Relaxed structures: Fm-3m Al(111) on C2/c Bi2Ti4O11(20-1)

18 cells of Al(111) on 2 of Bi2Ti4O11(20-1), with [2-31] along [010]; the film is strained by +4.8% and −4.3% in the plane and +0.2% along its normal. The learned potential PET-MAD placed the film on the substrate, for up to three pairs of terminations. DFT then relaxed up to 6 Å on each side of the interface, with the rest of the substrate held and the rest of the film rigid, and the same atoms of each slab alone.

The interface (Al108Bi24O132Ti48), relaxed in r2SCAN+rVV10:
312
Lattice="-7.6026 0 0 1.9007 -16.2713 0 0 0 48" pbc="T T F"
O -4.674 -11.114 6.853
O -0.872 -11.114 6.853
Ti -2.799 -10.905 7.342
Ti 1.002 -10.905 7.342
O -4.802 -1.416 7.349
O -1.001 -1.416 7.349
Bi -6.389 -2.99 7.4
Bi -2.588 -2.99 7.4
O -2.776 -9.227 7.899
O 1.025 -9.227 7.899
O -4.749 -4.343 7.9
O -0.947 -4.343 7.9
Ti -4.755 -0.219 8.719
Ti -0.954 -0.219 8.719
O -4.7 -7.401 8.768
O -0.899 -7.401 8.768
O -2.87 -14.63 8.878
O 0.931 -14.63 8.878
O -2.786 -11.816 8.914
O 1.015 -11.816 8.914
O -6.669 -0.359 8.948
O -2.868 -0.359 8.948
Ti -2.94 -7.718 8.996
Ti 0.862 -7.718 8.996
O -6.62 -3.099 9.499
O -2.819 -3.099 9.499
Ti -2.86 -13.283 10.046
Ti 0.942 -13.283 10.046
Bi -4.654 -4.554 9.994
Bi -0.853 -4.554 9.994
O -6.608 -6.01 10.078
O -2.807 -6.01 10.078
O -4.763 -1.265 10.322
O -0.961 -1.265 10.322
O -4.755 -13.277 10.54
O -0.954 -13.277 10.54
O -2.858 -8.585 10.639
O 0.944 -8.585 10.639
Bi -4.953 -10.22 10.668
Bi -1.152 -10.22 10.668
Ti -6.658 -1.33 10.717
Ti -2.857 -1.33 10.717
O -2.9 -11.374 11.436
O 0.901 -11.374 11.436
O -4.762 -16.103 11.712
O -0.961 -16.103 11.712
O -2.846 -14.166 11.935
O 0.955 -14.166 11.935
Ti -6.62 -6.87 11.909
Ti -2.818 -6.87 11.909
O -4.742 -7.12 12.102
O -0.941 -7.12 12.102
O -6.73 -2.5 12.128
O -2.929 -2.5 12.128
Ti -4.72 -14.313 12.245
Ti -0.918 -14.313 12.245
O -6.648 -5.191 12.595
O -2.847 -5.191 12.595
O -4.781 -9.876 12.796
O -0.98 -9.876 12.796
O -4.704 -12.727 13.464
O -0.902 -12.727 13.464
Bi -3.107 -11.139 13.529
Bi 0.695 -11.139 13.529
Ti -6.652 -3.628 13.547
Ti -2.851 -3.628 13.547
O -6.644 -8.016 13.568
O -2.843 -8.016 13.568
Ti -4.752 -8.026 13.981
Ti -0.951 -8.026 13.981
O -4.76 -3.639 13.96
O -0.958 -3.639 13.96
Bi -4.496 -0.515 13.999
Bi -0.695 -0.515 13.999
O -4.8 -15.198 14.064
O -0.998 -15.198 14.064
O -6.623 -1.778 14.732
O -2.822 -1.778 14.732
O -4.749 -6.511 14.975
O -0.948 -6.511 14.975
Ti -4.782 -13.578 15.26
Ti -0.98 -13.578 15.26
O -4.663 -9.167 15.437
O -0.862 -9.167 15.437
O -6.665 -4.561 15.395
O -2.864 -4.561 15.395
O -2.864 -13.772 15.479
O 0.937 -13.772 15.479
Ti -4.782 -4.755 15.615
Ti -0.98 -4.755 15.615
O -4.749 -11.822 15.9
O -0.948 -11.822 15.9
O -4.722 -0.284 16.143
O -0.921 -0.284 16.143
O -4.8 -3.135 16.81
O -0.998 -3.135 16.81
O -4.76 -14.694 16.915
O -0.958 -14.694 16.915
Ti -4.752 -10.307 16.893
Ti -0.951 -10.307 16.893
Bi -6.397 -1.547 16.876
Bi -2.595 -1.547 16.876
Ti -2.851 -14.705 17.328
Ti 0.951 -14.705 17.328
O -2.843 -10.318 17.306
O 0.958 -10.318 17.306
Bi -3.107 -7.194 17.345
Bi 0.695 -7.194 17.345
O -4.704 -5.606 17.411
O -0.902 -5.606 17.411
O -4.781 -8.457 18.078
O -0.98 -8.457 18.078
O -2.854 -13.19 18.322
O 0.948 -13.19 18.322
Ti -4.722 -3.985 18.607
Ti -0.92 -3.985 18.607
O -4.739 -11.24 18.742
O -0.937 -11.24 18.742
O -2.939 -15.845 18.784
O 0.862 -15.845 18.784
O -6.639 -4.179 18.826
O -2.838 -4.179 18.826
Ti -2.821 -11.434 18.961
Ti 0.98 -11.434 18.961
O -4.754 -2.23 19.246
O -0.953 -2.23 19.246
O -6.682 -6.963 19.49
O -2.881 -6.963 19.49
O -2.803 -9.814 20.157
O 0.998 -9.814 20.157
Bi -5.007 -8.226 20.223
Bi -1.206 -8.226 20.223
Ti -4.751 -0.715 20.24
Ti -0.95 -0.715 20.24
O -4.744 -5.102 20.262
O -0.942 -5.102 20.262
Bi -4.496 -13.873 20.692
Bi -0.695 -13.873 20.692
Ti -6.653 -5.112 20.674
Ti -2.851 -5.112 20.674
O -6.66 -0.725 20.653
O -2.859 -0.725 20.653
O -2.899 -12.285 20.758
O 0.902 -12.285 20.758
O -2.822 -15.136 21.425
O 0.98 -15.136 21.425
O -6.671 -3.575 21.686
O -2.853 -3.584 21.671
Ti -2.865 -10.67 21.981
Ti 0.933 -10.585 22.002
O -2.717 -6.359 22.008
O -6.609 -6.335 22.016
O -4.763 -1.629 22.136
O -0.96 -1.575 22.089
O -0.957 -10.96 22.247
O -4.744 -10.82 22.321
Ti -6.684 -1.872 22.305
Ti -2.856 -1.875 22.308
O 0.844 -8.926 22.629
O -2.722 -8.971 22.652
O -4.719 -13.659 22.821
O -0.888 -13.68 22.804
Bi -2.708 -14.837 23.538
Bi 1.109 -14.816 23.531
O -2.859 -11.879 23.65
Ti -2.808 -7.36 23.564
O -2.863 -0.155 23.594
O -6.593 -0.148 23.598
O 0.977 -11.811 23.676
Ti -6.645 -7.235 23.661
O -4.735 -7.584 23.95
Ti -0.929 -11.864 24.012
Bi -0.902 -4.373 23.989
Ti -4.737 -11.77 24.13
O -0.938 -7.283 24.103
O -6.981 -2.66 24.134
O -2.667 -2.668 24.102
Bi -4.776 -3.998 24.372
O -3.069 -5.569 24.472
O -6.54 -5.5 24.542
O -0.995 -10.442 25.123
Ti -6.592 -1.069 25.205
Ti -2.725 -1.089 25.194
O -0.91 -13.267 25.312
O -4.679 -10.383 25.289
O 0.952 -8.353 25.346
O -4.827 -13.168 25.447
O -4.859 -1.637 25.358
O -2.803 -8.202 25.457
Ti -0.917 -8.729 25.62
Ti -4.759 -8.571 25.569
O -0.983 -1.05 25.584
O -1.222 -4.365 26.081
O -1.352 -15.884 26.301
O -4.524 -15.791 26.359
O -4.463 -4.313 26.429
Bi -2.897 -5.697 26.64
Ti -1.012 -14.245 26.798
Ti -4.732 -14.157 26.934
O -4.793 -7.605 27.165
Bi -6.961 -5.156 27.336
O 0.865 -14.269 27.429
O -0.789 -8.765 27.408
O -2.786 -13.775 27.5
Al -5.302 -7.371 28.839
Al -0.307 -9.2 29.03
Al 0.569 -14.52 29.222
Al -2.329 -13.648 29.274
Al 0.038 -11.833 29.625
Al -5.269 -10.017 29.643
Al -0.655 -3.724 29.562
Al -3.312 -2.794 29.596
Al -5.951 -1.926 29.633
Al -1.005 -1.012 29.617
Al -3.641 -0.068 29.6
Al -4.477 -15.528 29.742
Al -4.9 -12.712 29.719
Al -2.592 -10.921 29.658
Al -2.84 -8.249 29.746
Al -0.337 -6.513 29.697
Al -5.513 -4.622 29.734
Al -2.958 -5.522 29.773
Al -0.553 -13.377 31.843
Al -0.172 -16.045 31.9
Al -2.801 -15.125 31.9
Al -5.508 -14.271 31.938
Al -3.169 -12.467 31.905
Al -0.861 -10.636 31.907
Al -6.15 -8.801 31.901
Al -1.142 -7.95 31.921
Al -6.382 -6.132 31.931
Al -1.39 -5.216 31.947
Al -6.711 -3.425 31.911
Al -1.747 -2.505 31.921
Al -4.377 -1.575 31.939
Al -5.84 -11.529 31.96
Al -3.509 -9.748 31.965
Al -3.812 -7.04 31.962
Al -4.032 -4.306 31.988
Al -7.033 -0.719 31.969
Al 1.429 -15.767 34.244
Al -1.211 -14.863 34.244
Al -3.851 -13.959 34.244
Al 1.112 -13.055 34.244
Al -1.528 -12.151 34.244
Al -4.168 -11.247 34.244
Al 0.795 -10.343 34.244
Al -1.845 -9.439 34.244
Al -4.485 -8.535 34.244
Al 0.478 -7.631 34.244
Al -2.162 -6.727 34.244
Al -4.801 -5.823 34.244
Al 0.161 -4.92 34.244
Al -2.478 -4.016 34.244
Al -5.118 -3.111 34.244
Al -0.155 -2.208 34.244
Al -2.795 -1.304 34.244
Al -5.435 -0.4 34.244
Al -4.52 -15.466 36.546
Al 0.443 -14.562 36.546
Al -2.197 -13.658 36.546
Al -4.837 -12.754 36.546
Al 0.126 -11.85 36.546
Al -2.514 -10.946 36.546
Al -5.153 -10.042 36.546
Al -0.19 -9.138 36.546
Al -2.83 -8.234 36.546
Al -5.47 -7.33 36.546
Al -0.507 -6.426 36.546
Al -3.147 -5.522 36.546
Al -5.787 -4.618 36.546
Al -0.824 -3.714 36.546
Al -3.464 -2.81 36.546
Al -6.104 -1.906 36.546
Al -1.141 -1.002 36.546
Al -3.781 -0.098 36.546
Al -0.275 -16.035 38.836
Al -2.915 -15.131 38.836
Al -5.555 -14.227 38.836
Al -0.592 -13.323 38.836
Al -3.232 -12.419 38.836
Al -5.872 -11.515 38.836
Al -0.909 -10.611 38.836
Al -3.549 -9.707 38.836
Al -6.188 -8.803 38.836
Al -1.226 -7.899 38.836
Al -3.865 -6.996 38.836
Al -6.505 -6.092 38.836
Al -1.542 -5.188 38.836
Al -4.182 -4.284 38.836
Al -6.822 -3.38 38.836
Al -1.859 -2.476 38.836
Al -4.499 -1.572 38.836
Al -7.139 -0.668 38.836
Al 1.35 -15.729 41.154
Al -1.29 -14.825 41.154
Al -3.929 -13.921 41.154
Al 1.033 -13.017 41.154
Al -1.606 -12.113 41.154
Al -4.246 -11.209 41.154
Al 0.717 -10.305 41.154
Al -1.923 -9.401 41.154
Al -4.563 -8.497 41.154
Al 0.4 -7.593 41.154
Al -2.24 -6.689 41.154
Al -4.88 -5.785 41.154
Al 0.083 -4.881 41.154
Al -2.557 -3.978 41.154
Al -5.196 -3.074 41.154
Al -0.234 -2.17 41.154
Al -2.873 -1.266 41.154
Al -5.513 -0.362 41.154

The strained slab of Fm-3m Al(111) alone (Al108), relaxed in r2SCAN+rVV10:
108
Lattice="-7.6026 0 0 1.9007 -16.2713 0 0 0 25.6" pbc="T T F"
Al -4.437 -15.49 7.015
Al 0.526 -14.586 7.014
Al -2.114 -13.682 7.014
Al -4.754 -12.778 7.015
Al 0.209 -11.874 7.015
Al -2.431 -10.97 7.015
Al -5.071 -10.066 7.015
Al -0.108 -9.162 7.015
Al -2.747 -8.258 7.015
Al -5.388 -7.354 7.014
Al -0.425 -6.45 7.015
Al -3.064 -5.546 7.015
Al -5.704 -4.642 7.015
Al -0.741 -3.738 7.015
Al -3.381 -2.834 7.015
Al -6.021 -1.93 7.015
Al -1.058 -1.026 7.015
Al -3.698 -0.122 7.015
Al -0.187 -16.091 9.333
Al -2.827 -15.187 9.333
Al -5.467 -14.283 9.333
Al -0.504 -13.379 9.333
Al -3.144 -12.475 9.333
Al -5.783 -11.571 9.333
Al -0.821 -10.667 9.333
Al -3.46 -9.763 9.333
Al -6.1 -8.859 9.333
Al -1.137 -7.955 9.333
Al -3.777 -7.051 9.333
Al -6.417 -6.147 9.333
Al -1.454 -5.243 9.333
Al -4.094 -4.339 9.333
Al -6.734 -3.435 9.333
Al -1.771 -2.531 9.333
Al -4.41 -1.627 9.333
Al -7.05 -0.724 9.333
Al 1.426 -15.773 11.65
Al -1.214 -14.869 11.65
Al -3.854 -13.965 11.65
Al 1.109 -13.061 11.65
Al -1.53 -12.157 11.65
Al -4.17 -11.253 11.65
Al 0.793 -10.349 11.65
Al -1.847 -9.445 11.65
Al -4.487 -8.541 11.65
Al 0.476 -7.638 11.65
Al -2.164 -6.734 11.65
Al -4.804 -5.83 11.65
Al 0.159 -4.926 11.65
Al -2.481 -4.022 11.65
Al -5.121 -3.118 11.65
Al -0.158 -2.214 11.65
Al -2.798 -1.31 11.65
Al -5.437 -0.406 11.65
Al -4.522 -15.472 13.952
Al 0.441 -14.568 13.952
Al -2.199 -13.664 13.952
Al -4.839 -12.76 13.952
Al 0.124 -11.856 13.952
Al -2.516 -10.952 13.952
Al -5.156 -10.048 13.952
Al -0.193 -9.144 13.952
Al -2.833 -8.24 13.952
Al -5.473 -7.336 13.952
Al -0.51 -6.432 13.952
Al -3.15 -5.528 13.952
Al -5.789 -4.624 13.952
Al -0.827 -3.72 13.952
Al -3.466 -2.816 13.952
Al -6.106 -1.912 13.952
Al -1.143 -1.008 13.952
Al -3.783 -0.104 13.952
Al -0.278 -16.041 16.243
Al -2.918 -15.137 16.243
Al -5.557 -14.233 16.243
Al -0.595 -13.329 16.243
Al -3.234 -12.425 16.243
Al -5.874 -11.522 16.243
Al -0.911 -10.618 16.243
Al -3.551 -9.714 16.243
Al -6.191 -8.81 16.243
Al -1.228 -7.906 16.243
Al -3.868 -7.002 16.243
Al -6.508 -6.098 16.243
Al -1.545 -5.194 16.243
Al -4.185 -4.29 16.243
Al -6.824 -3.386 16.243
Al -1.862 -2.482 16.243
Al -4.501 -1.578 16.243
Al -7.141 -0.674 16.243
Al 1.348 -15.735 18.56
Al -1.292 -14.831 18.56
Al -3.932 -13.927 18.56
Al 1.031 -13.023 18.56
Al -1.609 -12.119 18.56
Al -4.249 -11.215 18.56
Al 0.714 -10.311 18.56
Al -1.926 -9.408 18.56
Al -4.565 -8.504 18.56
Al 0.397 -7.6 18.56
Al -2.242 -6.696 18.56
Al -4.882 -5.792 18.56
Al 0.081 -4.888 18.56
Al -2.559 -3.984 18.56
Al -5.199 -3.08 18.56
Al -0.236 -2.176 18.56
Al -2.876 -1.272 18.56
Al -5.516 -0.368 18.56
